Relaxed structures: Pb(001) on TiO2-ended BaTiO3(001) (cubic perovskite structure)

The metal film is strained to fit the substrate, and the learned potential PET-MAD placed it. DFT then relaxed the substrate's upper half and the film's two nearest planes, with the rest of the film rigid.

The interface (27 Ba, 81 O, 48 Pb and 27 Ti atoms), relaxed in r2SCAN+rVV10:
183
Lattice="-11.9472 0 0 -3.9824 -11.9472 0 0 0 31.7687" pbc="T T F"
Ba -15.923 -11.94 5.522
Ba -11.941 -11.94 5.522
Ba -7.959 -11.94 5.522
O -13.942 -9.96 5.5
O -9.96 -9.96 5.5
O -5.978 -9.96 5.5
Ba -11.941 -7.958 5.522
Ba -7.959 -7.958 5.522
Ba -3.976 -7.958 5.522
O -9.96 -5.978 5.5
O -5.978 -5.978 5.5
O -1.995 -5.978 5.5
Ba -11.941 -3.975 5.522
Ba -7.959 -3.975 5.522
Ba -3.976 -3.975 5.522
O -9.96 -1.995 5.5
O -5.977 -1.995 5.5
O -1.995 -1.995 5.5
O -11.955 -9.96 7.413
O -7.972 -9.96 7.413
O -3.99 -9.96 7.413
Ti -13.925 -9.941 7.386
Ti -9.943 -9.941 7.386
Ti -5.96 -9.941 7.386
O -13.942 -7.973 7.413
O -9.96 -7.973 7.413
O -5.978 -7.973 7.413
Ti -13.925 -5.959 7.386
O -11.955 -5.978 7.413
Ti -9.943 -5.959 7.386
O -7.972 -5.978 7.413
Ti -5.96 -5.959 7.386
O -3.99 -5.978 7.413
O -9.96 -3.99 7.413
O -5.978 -3.99 7.413
O -1.995 -3.99 7.413
O -11.955 -1.995 7.413
Ti -9.943 -1.977 7.386
O -7.972 -1.995 7.413
Ti -5.96 -1.977 7.386
O -3.99 -1.995 7.413
Ti -1.978 -1.977 7.386
O -9.96 -0.008 7.413
O -5.977 -0.008 7.413
O -1.995 -0.008 7.413
O -13.938 -9.956 9.457
O -9.956 -9.956 9.457
O -5.974 -9.956 9.457
Ba -11.947 -7.965 9.457
Ba -7.965 -7.965 9.457
Ba -3.982 -7.965 9.457
O -9.956 -5.974 9.457
O -5.974 -5.974 9.457
O -1.991 -5.974 9.457
Ba -11.947 -3.982 9.457
Ba -7.965 -3.982 9.457
Ba -3.982 -3.982 9.457
O -9.956 -1.991 9.457
O -5.974 -1.991 9.457
O -1.991 -1.991 9.457
Ba -7.965 0 9.457
Ba -3.982 0 9.457
Ba 0 0 9.457
O -9.974 -11.911 11.442
Ti -13.898 -9.998 11.381
Ti -9.916 -9.995 11.373
Ti -5.931 -9.997 11.378
O -8 -9.937 11.446
O -4.015 -9.946 11.449
O -5.987 -7.931 11.445
Ti -13.901 -6.013 11.377
Ti -9.918 -6.012 11.382
Ti -5.932 -6.013 11.381
Ti -9.916 -2.03 11.376
Ti -5.932 -2.037 11.382
Ti -1.953 -2.027 11.369
O -13.953 -11.919 11.455
O -5.99 -11.919 11.453
O -11.983 -9.935 11.452
O -13.957 -7.929 11.457
O -9.976 -7.924 11.457
O -11.986 -5.954 11.453
O -8.004 -5.955 11.458
O -4.013 -5.956 11.455
O -9.978 -3.946 11.452
O -5.99 -3.95 11.453
O -2.007 -3.948 11.452
O -11.981 -1.975 11.453
O -8.003 -1.977 11.454
O -4.011 -1.977 11.451
O -13.966 -9.943 13.484
O -9.984 -9.936 13.468
O -5.997 -9.921 13.469
Ba -11.943 -7.963 13.491
Ba -7.95 -7.973 13.482
Ba -3.975 -7.993 13.474
O -10.011 -5.923 13.506
O -5.998 -5.949 13.474
O -2.001 -5.938 13.517
Ba -11.945 -3.988 13.47
Ba -7.967 -3.996 13.492
Ba -3.96 -3.998 13.489
O -9.992 -1.989 13.516
O -5.996 -1.962 13.467
O -2 -1.98 13.498
Ba -11.93 -0.024 13.497
Ba -7.94 -0.008 13.466
Ba -3.982 -0.001 13.47
Ti -13.852 -10.041 15.344
Ti -9.889 -10.013 15.317
Ti -5.899 -10.026 15.323
Ti -5.899 -6.035 15.331
Ti -5.902 -2.074 15.327
Ti -2.006 -1.983 15.344
O -6.03 -11.868 15.42
O -10.019 -7.898 15.432
Ti -13.971 -6.099 15.377
Ti -9.862 -6.078 15.369
O -4.043 -5.924 15.445
O -6.009 -3.9 15.442
Ti -9.83 -1.969 15.375
O -8.024 -1.965 15.446
O -4.047 -1.936 15.43
O -13.979 -11.904 15.458
O -10.02 -11.858 15.466
O -12.036 -9.912 15.47
O -8.052 -9.902 15.453
O -4.076 -9.923 15.467
O -13.979 -7.903 15.457
O -6.012 -7.871 15.467
O -8.046 -5.916 15.453
O -12.066 -5.828 15.63
O -10.101 -3.887 15.628
O -2.013 -3.855 15.612
O -12.062 -1.978 15.615
Pb -11.984 -3.94 17.095
Pb -5.375 -7.778 18.221
Pb -6.748 -0.045 18.196
Pb -15.361 -10.802 18.343
Pb -8.009 -9.889 18.34
Pb -7.327 -5.008 18.272
Pb -12.662 -8.887 18.357
Pb -4.752 -2.798 18.414
Pb -2.071 -0.776 18.543
Pb -10.078 -6.876 18.603
Pb -2.668 -5.923 18.64
Pb -9.482 -1.805 18.657
Pb -7.629 -7.37 20.748
Pb -13.025 -11.289 20.826
Pb -10.344 -9.351 20.827
Pb -3.063 -8.417 20.815
Pb -5.039 -5.362 20.829
Pb -9.689 -4.356 20.791
Pb -2.422 -3.378 20.801
Pb -7.087 -2.397 20.828
Pb -4.492 -0.384 20.783
Pb -5.744 -10.359 20.873
Pb -12.329 -6.363 20.919
Pb -11.754 -1.357 20.922
Pb -10.708 -11.846 23.537
Pb -15.354 -10.85 23.537
Pb -8.053 -9.855 23.537
Pb -12.699 -8.859 23.537
Pb -5.398 -7.863 23.537
Pb -10.044 -6.868 23.537
Pb -2.743 -5.872 23.537
Pb -7.389 -4.877 23.537
Pb -12.035 -3.881 23.537
Pb -4.734 -2.885 23.537
Pb -9.38 -1.89 23.537
Pb -2.079 -0.894 23.537
Pb -13.031 -11.348 26.013
Pb -5.73 -10.352 26.013
Pb -10.376 -9.357 26.013
Pb -3.075 -8.361 26.013
Pb -7.721 -7.366 26.013
Pb -12.367 -6.37 26.013
Pb -5.066 -5.374 26.013
Pb -9.712 -4.379 26.013
Pb -2.411 -3.383 26.013
Pb -7.057 -2.388 26.013
Pb -11.704 -1.392 26.013
Pb -4.402 -0.396 26.013

The substrate's slab alone (27 Ba, 81 O and 27 Ti atoms), relaxed in r2SCAN+rVV10:
135
Lattice="-11.9472 0 0 -3.9824 -11.9472 0 0 0 31.7687" pbc="T T F"
Ba -15.923 -11.94 5.522
Ba -11.941 -11.94 5.522
Ba -7.959 -11.94 5.522
O -13.942 -9.96 5.5
O -9.96 -9.96 5.5
O -5.978 -9.96 5.5
Ba -11.941 -7.958 5.522
Ba -7.959 -7.958 5.522
Ba -3.976 -7.958 5.522
O -9.96 -5.978 5.5
O -5.978 -5.978 5.5
O -1.995 -5.978 5.5
Ba -11.941 -3.975 5.522
Ba -7.959 -3.975 5.522
Ba -3.976 -3.975 5.522
O -9.96 -1.995 5.5
O -5.977 -1.995 5.5
O -1.995 -1.995 5.5
O -11.955 -9.96 7.413
O -7.972 -9.96 7.413
O -3.99 -9.96 7.413
Ti -13.925 -9.941 7.386
Ti -9.943 -9.941 7.386
Ti -5.96 -9.941 7.386
O -13.942 -7.973 7.413
O -9.96 -7.973 7.413
O -5.978 -7.973 7.413
Ti -13.925 -5.959 7.386
O -11.955 -5.978 7.413
Ti -9.943 -5.959 7.386
O -7.972 -5.978 7.413
Ti -5.96 -5.959 7.386
O -3.99 -5.978 7.413
O -9.96 -3.99 7.413
O -5.978 -3.99 7.413
O -1.995 -3.99 7.413
O -11.955 -1.995 7.413
Ti -9.943 -1.977 7.386
O -7.972 -1.995 7.413
Ti -5.96 -1.977 7.386
O -3.99 -1.995 7.413
Ti -1.978 -1.977 7.386
O -9.96 -0.008 7.413
O -5.977 -0.008 7.413
O -1.995 -0.008 7.413
O -13.938 -9.956 9.457
O -9.956 -9.956 9.457
O -5.974 -9.956 9.457
Ba -11.947 -7.965 9.457
Ba -7.965 -7.965 9.457
Ba -3.982 -7.965 9.457
O -9.956 -5.974 9.457
O -5.974 -5.974 9.457
O -1.991 -5.974 9.457
Ba -11.947 -3.982 9.457
Ba -7.965 -3.982 9.457
Ba -3.982 -3.982 9.457
O -9.956 -1.991 9.457
O -5.974 -1.991 9.457
O -1.991 -1.991 9.457
Ba -7.965 0 9.457
Ba -3.982 0 9.457
Ba 0 0 9.457
O -13.967 -11.899 11.435
O -9.985 -11.899 11.435
O -6.002 -11.895 11.435
Ti -13.867 -10.024 11.412
Ti -9.885 -10.019 11.412
Ti -5.903 -10.027 11.412
O -12.001 -9.93 11.436
O -8.018 -9.93 11.436
O -4.035 -9.929 11.435
O -13.967 -7.914 11.435
O -9.985 -7.918 11.435
O -6.002 -7.913 11.436
Ti -13.87 -6.044 11.412
Ti -9.887 -6.037 11.411
Ti -5.905 -6.042 11.411
O -11.999 -5.947 11.435
O -8.017 -5.948 11.435
O -4.033 -5.947 11.435
O -9.985 -3.935 11.435
O -6.002 -3.932 11.435
O -2.019 -3.93 11.435
Ti -9.889 -2.057 11.412
Ti -5.906 -2.056 11.411
Ti -1.924 -2.062 11.411
O -11.998 -1.965 11.435
O -8.017 -1.966 11.435
O -4.033 -1.964 11.435
O -13.964 -9.932 13.443
O -9.981 -9.932 13.445
O -5.999 -9.932 13.444
O -9.981 -5.95 13.445
O -5.998 -5.949 13.445
O -2.016 -5.949 13.444
O -9.98 -1.968 13.443
O -5.998 -1.967 13.445
O -2.016 -1.967 13.444
Ba -11.932 -7.979 13.522
Ba -7.95 -7.979 13.521
Ba -3.968 -7.98 13.521
Ba -11.933 -3.997 13.522
Ba -7.949 -3.997 13.521
Ba -3.969 -3.997 13.52
Ba -11.933 -0.016 13.521
Ba -7.949 -0.015 13.521
Ba -3.968 -0.015 13.521
Ti -13.865 -10.03 15.318
Ti -9.882 -10.03 15.319
Ti -5.9 -10.03 15.318
Ti -13.866 -6.047 15.318
Ti -9.883 -6.047 15.319
Ti -5.9 -6.047 15.318
Ti -9.882 -2.065 15.318
Ti -5.9 -2.065 15.319
Ti -1.92 -2.065 15.318
O -14.002 -11.845 15.443
O -10.019 -11.844 15.444
O -6.037 -11.845 15.444
O -12.051 -9.894 15.443
O -8.068 -9.893 15.443
O -4.085 -9.894 15.443
O -14.001 -7.862 15.442
O -10.019 -7.862 15.445
O -6.036 -7.862 15.444
O -12.05 -5.911 15.444
O -8.068 -5.911 15.444
O -4.085 -5.911 15.443
O -10.018 -3.879 15.444
O -6.036 -3.88 15.444
O -2.055 -3.881 15.442
O -12.052 -1.929 15.444
O -8.067 -1.929 15.443
O -4.085 -1.929 15.444

The strained film alone (48 Pb atoms), relaxed in r2SCAN+rVV10:
48
Lattice="-11.9472 0 0 -3.9824 -11.9472 0 0 0 31.7687" pbc="T T F"
Pb -10.03 -6.867 18.435
Pb -10.681 -11.862 18.468
Pb -15.351 -10.859 18.461
Pb -8.039 -9.892 18.461
Pb -12.681 -8.889 18.462
Pb -5.454 -7.824 18.454
Pb -2.776 -5.882 18.452
Pb -7.363 -4.916 18.455
Pb -11.989 -3.994 18.455
Pb -4.749 -2.883 18.465
Pb -9.391 -1.831 18.453
Pb -2.108 -0.851 18.457
Pb -13.02 -11.332 20.814
Pb -5.73 -10.346 20.805
Pb -10.367 -9.349 20.814
Pb -3.087 -8.363 20.798
Pb -7.732 -7.353 20.816
Pb -12.355 -6.427 20.806
Pb -5.063 -5.352 20.833
Pb -9.702 -4.373 20.807
Pb -2.373 -3.389 20.766
Pb -7.063 -2.376 20.822
Pb -11.687 -1.363 20.791
Pb -4.383 -0.42 20.829
Pb -10.708 -11.846 23.537
Pb -15.354 -10.85 23.537
Pb -8.053 -9.855 23.537
Pb -12.699 -8.859 23.537
Pb -5.398 -7.863 23.537
Pb -10.044 -6.868 23.537
Pb -2.743 -5.872 23.537
Pb -7.389 -4.877 23.537
Pb -12.035 -3.881 23.537
Pb -4.734 -2.885 23.537
Pb -9.38 -1.89 23.537
Pb -2.079 -0.894 23.537
Pb -13.031 -11.348 26.013
Pb -5.73 -10.352 26.013
Pb -10.376 -9.357 26.013
Pb -3.075 -8.361 26.013
Pb -7.721 -7.366 26.013
Pb -12.367 -6.37 26.013
Pb -5.066 -5.374 26.013
Pb -9.712 -4.379 26.013
Pb -2.411 -3.383 26.013
Pb -7.057 -2.388 26.013
Pb -11.704 -1.392 26.013
Pb -4.402 -0.396 26.013

The substrate's slab alone (27 Ba, 81 O and 27 Ti atoms), relaxed in r2SCAN+rVV10:
135
Lattice="-11.9472 0 0 -3.9824 -11.9472 0 0 0 31.7687" pbc="T T F"
Ba -15.923 -11.94 5.522
Ba -11.941 -11.94 5.522
Ba -7.959 -11.94 5.522
O -13.942 -9.96 5.5
O -9.96 -9.96 5.5
O -5.978 -9.96 5.5
Ba -11.941 -7.958 5.522
Ba -7.959 -7.958 5.522
Ba -3.976 -7.958 5.522
O -9.96 -5.978 5.5
O -5.978 -5.978 5.5
O -1.995 -5.978 5.5
Ba -11.941 -3.975 5.522
Ba -7.959 -3.975 5.522
Ba -3.976 -3.975 5.522
O -9.96 -1.995 5.5
O -5.977 -1.995 5.5
O -1.995 -1.995 5.5
O -11.955 -9.96 7.413
O -7.972 -9.96 7.413
O -3.99 -9.96 7.413
Ti -13.925 -9.941 7.386
Ti -9.943 -9.941 7.386
Ti -5.96 -9.941 7.386
O -13.942 -7.973 7.413
O -9.96 -7.973 7.413
O -5.978 -7.973 7.413
Ti -13.925 -5.959 7.386
O -11.955 -5.978 7.413
Ti -9.943 -5.959 7.386
O -7.972 -5.978 7.413
Ti -5.96 -5.959 7.386
O -3.99 -5.978 7.413
O -9.96 -3.99 7.413
O -5.978 -3.99 7.413
O -1.995 -3.99 7.413
O -11.955 -1.995 7.413
Ti -9.943 -1.977 7.386
O -7.972 -1.995 7.413
Ti -5.96 -1.977 7.386
O -3.99 -1.995 7.413
Ti -1.978 -1.977 7.386
O -9.96 -0.008 7.413
O -5.977 -0.008 7.413
O -1.995 -0.008 7.413
O -13.938 -9.956 9.457
O -9.956 -9.956 9.457
O -5.974 -9.956 9.457
Ba -11.947 -7.965 9.457
Ba -7.965 -7.965 9.457
Ba -3.982 -7.965 9.457
O -9.956 -5.974 9.457
O -5.974 -5.974 9.457
O -1.991 -5.974 9.457
Ba -11.947 -3.982 9.457
Ba -7.965 -3.982 9.457
Ba -3.982 -3.982 9.457
O -9.956 -1.991 9.457
O -5.974 -1.991 9.457
O -1.991 -1.991 9.457
Ba -7.965 0 9.457
Ba -3.982 0 9.457
Ba 0 0 9.457
O -13.94 -11.943 11.428
O -9.958 -11.943 11.428
O -5.976 -11.943 11.428
Ti -13.931 -9.964 11.405
O -11.952 -9.955 11.428
Ti -9.949 -9.964 11.405
O -7.97 -9.955 11.428
Ti -5.966 -9.964 11.405
O -3.988 -9.955 11.428
O -13.94 -7.96 11.428
O -9.958 -7.96 11.428
O -5.976 -7.96 11.428
Ti -13.931 -5.981 11.405
O -11.952 -5.972 11.428
Ti -9.949 -5.981 11.405
O -7.97 -5.972 11.428
Ti -5.966 -5.981 11.405
O -3.988 -5.972 11.428
O -9.958 -3.978 11.428
O -5.976 -3.978 11.428
O -1.993 -3.978 11.428
O -11.953 -1.99 11.428
Ti -9.949 -1.999 11.405
O -7.97 -1.99 11.428
Ti -5.966 -1.999 11.405
O -3.988 -1.99 11.428
Ti -1.984 -1.999 11.405
O -13.951 -9.944 13.433
O -9.969 -9.944 13.433
O -5.986 -9.944 13.433
O -9.969 -5.962 13.433
O -5.986 -5.962 13.433
O -2.004 -5.962 13.433
O -9.969 -1.98 13.433
O -5.986 -1.98 13.433
O -2.004 -1.98 13.433
Ba -11.937 -7.976 13.506
Ba -7.954 -7.976 13.505
Ba -3.972 -7.976 13.506
Ba -11.937 -3.994 13.505
Ba -7.954 -3.994 13.505
Ba -3.972 -3.994 13.506
Ba -11.937 -0.012 13.506
Ba -7.954 -0.012 13.506
Ba -3.972 -0.012 13.506
Ti -13.861 -10.035 15.31
Ti -9.879 -10.035 15.31
Ti -5.896 -10.035 15.31
Ti -13.861 -6.052 15.31
Ti -9.879 -6.052 15.31
Ti -5.896 -6.052 15.31
Ti -9.879 -2.07 15.31
Ti -5.896 -2.07 15.31
Ti -1.914 -2.07 15.31
O -13.999 -11.848 15.434
O -10.016 -11.848 15.434
O -6.034 -11.848 15.434
O -12.047 -9.897 15.434
O -8.065 -9.897 15.434
O -4.083 -9.897 15.434
O -13.999 -7.866 15.434
O -10.016 -7.866 15.434
O -6.034 -7.866 15.434
O -12.047 -5.915 15.434
O -8.065 -5.915 15.434
O -4.083 -5.915 15.434
O -10.016 -3.883 15.434
O -6.034 -3.883 15.434
O -2.051 -3.883 15.434
O -12.047 -1.932 15.434
O -8.065 -1.932 15.434
O -4.083 -1.932 15.434

The strained film alone (48 Pb atoms), relaxed in r2SCAN+rVV10:
48
Lattice="-11.9472 0 0 -3.9824 -11.9472 0 0 0 31.7687" pbc="T T F"
Pb -15.455 -10.952 17.595
Pb -8.153 -9.957 17.595
Pb -12.8 -8.961 17.595
Pb -5.499 -7.966 17.595
Pb -10.145 -6.97 17.595
Pb -2.844 -5.974 17.595
Pb -7.49 -4.979 17.595
Pb -12.136 -3.983 17.595
Pb -4.835 -2.988 17.595
Pb -9.481 -1.992 17.595
Pb -2.18 -0.996 17.595
Pb -6.826 -0.001 17.595
Pb -13.133 -11.451 19.966
Pb -5.832 -10.455 19.966
Pb -10.478 -9.46 19.966
Pb -3.177 -8.464 19.966
Pb -7.823 -7.468 19.966
Pb -12.47 -6.473 19.966
Pb -5.168 -5.477 19.966
Pb -9.815 -4.481 19.966
Pb -2.514 -3.486 19.966
Pb -7.16 -2.49 19.966
Pb -11.806 -1.495 19.966
Pb -4.505 -0.499 19.966
Pb -10.809 -11.945 22.721
Pb -15.456 -10.949 22.721
Pb -8.155 -9.954 22.721
Pb -12.801 -8.958 22.721
Pb -5.5 -7.962 22.721
Pb -10.146 -6.967 22.721
Pb -2.845 -5.971 22.721
Pb -7.491 -4.975 22.721
Pb -12.137 -3.98 22.721
Pb -4.836 -2.984 22.721
Pb -9.482 -1.989 22.721
Pb -2.181 -0.993 22.721
Pb -13.133 -11.447 25.198
Pb -5.832 -10.451 25.198
Pb -10.478 -9.456 25.198
Pb -3.177 -8.46 25.198
Pb -7.823 -7.465 25.198
Pb -12.469 -6.469 25.198
Pb -5.168 -5.473 25.198
Pb -9.814 -4.478 25.198
Pb -2.513 -3.482 25.198
Pb -7.159 -2.486 25.198
Pb -11.805 -1.491 25.198
Pb -4.504 -0.495 25.198
